Relaxed structures: Fm-3m VN(100) on I4/mmm NbPd3(001)

9 cells of VN(100) on 5 of NbPd3(001), with [01-1] along [120]; the film is strained by +0.2% and +0.2% in the plane and +0.1% along its normal. The learned potential PET-MAD placed the film on the substrate, for up to three pairs of terminations. DFT then relaxed up to 6 Å on each side of the interface, with the rest of the substrate held and the rest of the film rigid, and the same atoms of each slab alone.

The interface (54 N, 15 Nb, 45 Pd and 54 V atoms), relaxed in r2SCAN+rVV10:
168
Lattice="3.8963 7.7926 0 -7.7926 3.8963 0 0 0 35.84" pbc="T T F"
Pd -3.895 1.951 6.716
Pd 0.002 1.951 6.716
Pd -5.843 3.899 6.715
Pd -1.946 3.899 6.715
Pd 1.95 3.899 6.715
Pd -3.895 5.847 6.716
Pd 0.002 5.847 6.716
Pd -1.946 7.795 6.715
Pd 1.95 7.795 6.715
Pd -3.895 9.743 6.716
Pd -1.95 1.95 8.583
Nb -7.79 3.9 8.564
Nb -3.893 3.9 8.564
Nb 0.003 3.9 8.564
Pd -5.846 5.847 8.583
Pd -1.95 5.847 8.583
Pd 1.947 5.847 8.583
Nb -3.893 7.796 8.564
Nb 0.003 7.796 8.564
Pd -1.95 9.743 8.583
Pd -3.894 1.948 10.591
Pd 0.002 1.948 10.591
Pd -5.843 3.897 10.591
Pd -1.947 3.897 10.591
Pd -3.894 5.845 10.591
Pd 0.002 5.845 10.591
Pd -5.843 7.793 10.591
Pd -1.947 7.793 10.591
Pd 1.95 7.793 10.591
Pd -3.894 9.741 10.591
Nb -1.917 1.935 12.578
Pd -7.739 3.924 12.574
Pd -3.874 3.861 12.58
Pd -0.009 3.89 12.592
Nb -1.977 5.816 12.583
Nb -5.845 5.875 12.569
Nb 1.921 5.86 12.565
Pd -3.914 7.826 12.565
Pd -0.027 7.772 12.569
Nb -1.921 9.74 12.587
Pd -3.96 5.868 14.434
Pd 1.966 7.796 14.41
Pd -1.983 7.738 14.513
Pd 0.064 9.676 14.548
Pd -3.894 9.791 14.488
Pd -1.972 3.844 14.623
Pd -5.763 3.921 14.556
Pd 1.929 3.96 14.621
Pd -0.062 5.842 14.592
Pd 0.055 1.939 14.669
Pd -1.889 9.666 16.319
Nb -0.068 3.906 16.53
Pd 1.94 6.178 16.532
Pd -2.458 5.804 16.568
Nb -3.999 8.202 16.601
Pd -1.877 1.443 16.719
Nb -7.314 3.915 16.703
Pd -5.598 6.029 16.762
Nb -3.748 3.406 16.89
Nb -0.458 7.472 16.868
N -0.159 3.862 18.616
N -6.837 3.777 18.725
N -2.914 4.881 18.66
N 0.933 6.484 18.694
N -4.059 8.807 18.656
N -4.112 2.553 18.811
N -1.428 7.712 18.756
N -1.472 1.13 18.905
V 0.299 1.9 18.95
V 1.775 4.619 18.901
V -1.055 5.703 18.895
N -5.441 6.427 18.877
V -3.45 6.78 18.942
V -2.259 9.599 18.908
V -2.021 3.063 18.973
V -4.854 4.571 18.992
V 2.935 6.809 18.964
V 0.583 8.486 19.023
V -0.217 3.819 20.725
V -6.776 3.742 20.804
V -2.913 5.047 20.822
V 0.995 6.407 20.797
V -1.522 7.698 20.768
V -4.122 9.03 20.765
N 0.444 1.853 20.901
V -4.197 2.479 20.853
N -2.193 3.145 20.92
N -4.852 4.429 20.937
N 1.712 4.468 20.874
N -0.933 5.723 20.859
N -3.455 7.061 20.897
N 2.972 7.051 20.927
N -2.201 9.625 20.904
V -1.483 1.242 21.035
V -5.369 6.437 20.997
N 0.415 8.354 20.962
V 0.21 1.915 22.941
N -4.102 2.607 22.916
N -6.766 3.789 22.938
N -0.178 3.86 22.858
N -2.777 5.032 22.891
N 0.977 6.479 22.893
V -3.594 6.864 22.936
N -1.632 7.612 22.898
N -4.075 8.93 22.881
N -1.626 1.085 22.984
V -2.014 3.069 22.955
V -4.739 4.62 22.957
V 1.753 4.627 22.995
V -0.86 5.744 22.975
N -5.574 6.457 22.964
V 2.905 6.847 22.97
V 0.164 8.445 22.99
V -2.043 9.56 22.981
V -1.563 1.196 24.948
N 0.385 1.845 24.948
V -4.16 2.494 24.948
N -2.212 3.144 24.948
V -6.758 3.793 24.948
V -0.264 3.793 24.948
N -4.81 4.443 24.948
N 1.684 4.443 24.948
V -2.861 5.092 24.948
N -0.913 5.741 24.948
V -5.459 6.391 24.948
V 1.035 6.391 24.948
N -3.511 7.04 24.948
N 2.983 7.04 24.948
V -1.563 7.69 24.948
N 0.385 8.339 24.948
V -4.16 8.988 24.948
N -2.212 9.638 24.948
N -1.555 1.196 26.981
N -4.152 2.495 26.981
N -6.75 3.793 26.981
N -0.256 3.793 26.981
N -2.853 5.092 26.981
N -5.451 6.391 26.981
N 1.043 6.391 26.981
N -1.555 7.69 26.981
N -4.152 8.989 26.981
V 0.393 1.846 27.088
V -2.205 3.145 27.088
V -4.802 4.444 27.088
V 1.691 4.444 27.088
V -0.906 5.742 27.088
V -3.504 7.041 27.088
V 2.99 7.041 27.088
V 0.393 8.34 27.088
V -2.205 9.639 27.088
V -1.567 1.194 28.891
V -4.164 2.493 28.891
V -6.762 3.792 28.891
V -0.268 3.791 28.891
V -2.865 5.09 28.891
V -5.463 6.389 28.891
V 1.031 6.389 28.891
V -1.567 7.688 28.891
V -4.164 8.987 28.891
N 0.387 1.844 29.137
N -2.21 3.143 29.137
N -4.808 4.442 29.137
N 1.686 4.442 29.137
N -0.912 5.74 29.137
N -3.509 7.039 29.137
N 2.985 7.039 29.137
N 0.387 8.338 29.137
N -2.21 9.637 29.137

The strained slab of Fm-3m VN(100) alone (54 N and 54 V atoms), relaxed in r2SCAN+rVV10:
108
Lattice="3.8963 7.7926 0 -7.7926 3.8963 0 0 0 24" pbc="T T F"
N -6.824 3.748 6.715
N -1.656 1.141 6.804
N 1.028 6.307 6.766
N -1.591 7.656 6.845
N -4.196 8.898 6.791
N -4.21 2.454 6.926
N -0.301 3.716 6.86
N -2.916 5.039 6.879
N -5.508 6.335 6.89
V 2.993 6.969 7.026
V 0.291 1.705 7.063
V -2.227 3.176 7.096
V -4.953 4.377 7.09
V 1.612 4.384 7.059
V -0.926 5.695 7.098
V -3.447 6.965 7.083
V 0.338 8.17 7.065
V -2.297 9.671 7.066
V -1.598 1.146 8.881
V -6.796 3.736 8.863
V 0.972 6.355 8.867
N 2.943 6.978 8.93
V -4.223 8.909 8.878
N 0.358 1.774 8.973
V -4.261 2.469 9.035
N -2.275 3.075 8.999
V -0.331 3.684 8.986
N -4.862 4.407 8.99
N 1.618 4.4 8.967
V -2.911 5.018 9.017
N -0.958 5.66 9
V -5.47 6.39 8.983
N -3.534 6.978 8.99
V -1.584 7.603 8.97
N 0.339 8.291 8.976
N -2.274 9.573 8.973
N -1.68 1.055 10.978
N -4.08 2.362 11.04
N -6.865 3.798 10.961
N -0.241 3.834 11.02
V -4.917 4.199 11.039
N -2.907 5.03 11.046
V -0.877 5.862 11.048
N -5.564 6.226 11.022
N 1.062 6.246 10.966
N -1.707 7.692 11.014
N -4.12 8.996 10.975
V 0.16 1.859 11.065
V -2.067 2.997 11.05
V 1.829 4.304 11.071
V 2.942 6.963 11.074
V -3.73 7.059 11.051
V 0.267 8.08 11.081
V -2.155 9.762 11.057
V -1.609 1.133 13.032
N 0.34 1.783 13.032
V -4.206 2.432 13.032
N -2.258 3.082 13.032
V -6.804 3.731 13.032
V -0.31 3.731 13.032
N -4.856 4.38 13.032
N 1.638 4.38 13.032
V -2.907 5.03 13.032
N -0.959 5.679 13.032
V -5.505 6.328 13.032
V 0.989 6.328 13.032
N -3.557 6.978 13.032
N 2.937 6.978 13.032
V -1.609 7.627 13.032
N 0.34 8.277 13.032
V -4.206 8.926 13.032
N -2.258 9.575 13.032
N -1.6 1.133 15.065
N -4.198 2.432 15.065
N -6.795 3.731 15.065
N -0.302 3.731 15.065
N -2.899 5.03 15.065
N -5.497 6.329 15.065
N 0.997 6.328 15.065
N -1.6 7.627 15.065
N -4.198 8.926 15.065
V 0.347 1.784 15.172
V -2.251 3.082 15.172
V -4.848 4.381 15.172
V 1.646 4.381 15.172
V -0.952 5.68 15.172
V -3.549 6.979 15.172
V 2.944 6.979 15.172
V 0.347 8.278 15.172
V -2.251 9.576 15.172
V -1.613 1.132 16.975
V -4.21 2.43 16.975
V -6.808 3.729 16.975
V -0.314 3.729 16.975
V -2.911 5.028 16.975
V -5.509 6.327 16.975
V 0.985 6.327 16.975
V -1.613 7.625 16.975
V -4.21 8.924 16.975
N 0.341 1.782 17.221
N -2.256 3.08 17.221
N -4.854 4.379 17.221
N 1.64 4.379 17.221
N -0.958 5.678 17.221
N -3.555 6.977 17.221
N 2.939 6.977 17.221
N 0.341 8.276 17.221
N -2.256 9.574 17.221

The interface (54 N, 15 Nb, 45 Pd and 54 V atoms), relaxed in r2SCAN+rVV10:
168
Lattice="3.8963 7.7926 0 -7.7926 3.8963 0 0 0 35.84" pbc="T T F"
Pd -0.002 0.004 6.632
Pd -3.898 3.9 6.632
Pd -0.002 3.9 6.632
Pd -3.898 7.797 6.632
Pd -0.002 7.797 6.632
Nb -1.948 1.952 6.691
Nb -5.844 5.848 6.691
Nb -1.948 5.848 6.691
Nb 1.949 5.848 6.691
Nb -1.948 9.745 6.691
Pd -3.895 1.949 8.607
Pd 0.002 1.949 8.607
Pd -5.843 3.897 8.605
Pd -1.947 3.897 8.605
Pd 1.949 3.897 8.605
Pd -3.895 5.846 8.607
Pd 0.002 5.846 8.607
Pd -1.947 7.793 8.605
Pd 1.949 7.793 8.605
Pd -3.895 9.742 8.607
Nb -0.004 0.002 10.645
Pd -1.948 1.95 10.608
Nb -3.9 3.898 10.645
Nb -0.004 3.898 10.645
Pd -5.844 5.846 10.608
Pd -1.948 5.846 10.608
Pd 1.948 5.846 10.608
Nb -3.9 7.795 10.645
Nb -0.004 7.795 10.645
Pd -1.948 9.742 10.608
Pd -3.899 1.95 12.597
Pd 0.002 1.957 12.607
Pd -5.84 3.895 12.607
Pd -1.94 3.902 12.6
Pd 1.948 3.898 12.598
Pd -3.892 5.837 12.6
Pd -0.005 5.855 12.6
Pd -1.958 7.789 12.6
Pd 1.937 7.798 12.604
Pd -3.901 9.735 12.605
Nb -1.957 1.967 14.611
Pd -3.853 3.886 14.636
Pd 0.016 3.942 14.637
Nb 1.93 5.843 14.615
Nb -5.826 5.85 14.611
Pd -3.905 7.752 14.641
Pd -0.043 7.806 14.64
Pd 3.886 7.79 14.598
Nb -1.949 9.724 14.609
Nb -1.946 5.846 14.656
Pd -5.849 3.906 16.449
Pd -0.006 1.946 16.453
Pd 1.939 7.793 16.471
Pd -3.893 9.744 16.467
Pd -3.903 1.956 16.553
Pd -1.905 3.876 16.589
Pd -3.909 5.802 16.593
Pd 0.023 5.88 16.6
Pd -5.839 7.788 16.554
Pd -1.981 7.81 16.595
N -1.354 3.802 18.762
N -3.919 5.276 18.77
N 0.126 6.367 18.781
N -2.431 7.837 18.77
N -5.106 2.645 18.899
N 1.285 2.61 18.91
N -7.721 3.876 18.901
N -5.063 9.043 18.9
N 1.338 8.986 18.915
V -0.719 1.802 19.028
V -3.323 3.435 18.994
V 0.491 4.391 18.99
V -5.954 4.664 19.02
V -1.91 5.822 18.971
V 2.198 6.998 19.019
V -4.289 7.258 18.99
V -0.444 8.208 18.985
V -3.044 9.836 19.026
N -3.148 3.195 20.939
V -1.198 3.857 20.864
N 0.731 4.557 20.936
V -3.844 5.126 20.863
N -1.89 5.824 20.893
V 0.072 6.516 20.877
N -4.512 7.079 20.938
V -2.591 7.787 20.865
N -0.632 8.441 20.933
N -0.637 1.902 20.969
V 1.265 2.606 21.016
V -5.098 2.683 20.988
V -7.73 3.874 20.974
N -5.805 4.569 20.964
N 2.031 7.07 20.961
V -5.038 9.03 20.999
V 1.312 8.957 21.01
N -3.14 9.741 20.966
N -1.326 3.89 22.943
N -3.822 5.263 22.943
N 0.044 6.378 22.947
N -2.443 7.755 22.944
N -2.481 1.392 23.005
V -0.482 2.092 23.004
V -3.356 3.311 23.008
N -7.73 3.869 23.023
V 0.629 4.346 23
V -5.612 4.421 23.017
N 2.542 5.222 23.002
V -1.898 5.824 23.011
N -6.31 6.416 23.008
V 1.844 7.221 23.004
V -4.394 7.296 23.005
V -0.41 8.332 22.994
V -3.284 9.553 23.009
N -1.284 10.25 22.998
V -2.537 1.273 24.998
N -0.589 1.922 24.998
V -5.135 2.572 24.998
N -3.187 3.221 24.998
V -7.732 3.87 24.998
V -1.238 3.87 24.998
N -5.784 4.52 24.998
N 0.71 4.52 24.998
V -3.836 5.169 24.998
N -1.888 5.819 24.998
V -6.433 6.468 24.998
V 0.06 6.468 24.998
N -4.485 7.117 24.998
N 2.009 7.117 24.998
V -2.537 7.767 24.998
N -0.589 8.416 24.998
V -5.135 9.066 24.998
N -3.187 9.715 24.998
N -2.529 1.273 27.032
N -5.127 2.572 27.032
N -7.724 3.87 27.032
N -1.23 3.87 27.032
N -3.828 5.169 27.032
N -6.425 6.468 27.032
N 0.069 6.468 27.032
N -2.529 7.767 27.032
N -5.127 9.066 27.032
V -0.582 1.923 27.139
V -3.179 3.222 27.139
V -5.777 4.521 27.139
V 0.717 4.521 27.139
V -1.88 5.82 27.139
V -4.478 7.118 27.139
V 2.016 7.118 27.139
V -0.582 8.417 27.139
V -3.179 9.716 27.139
V -2.541 1.271 28.941
V -5.139 2.57 28.941
V -7.736 3.869 28.941
V -1.242 3.869 28.941
V -3.84 5.168 28.941
V -6.437 6.466 28.941
V 0.057 6.466 28.941
V -2.541 7.765 28.941
V -5.138 9.064 28.941
N -0.587 1.921 29.188
N -3.185 3.22 29.188
N -5.782 4.519 29.188
N 0.712 4.519 29.188
N -1.886 5.818 29.188
N -4.484 7.116 29.188
N 2.01 7.116 29.188
N -0.587 8.415 29.188
N -3.185 9.714 29.188
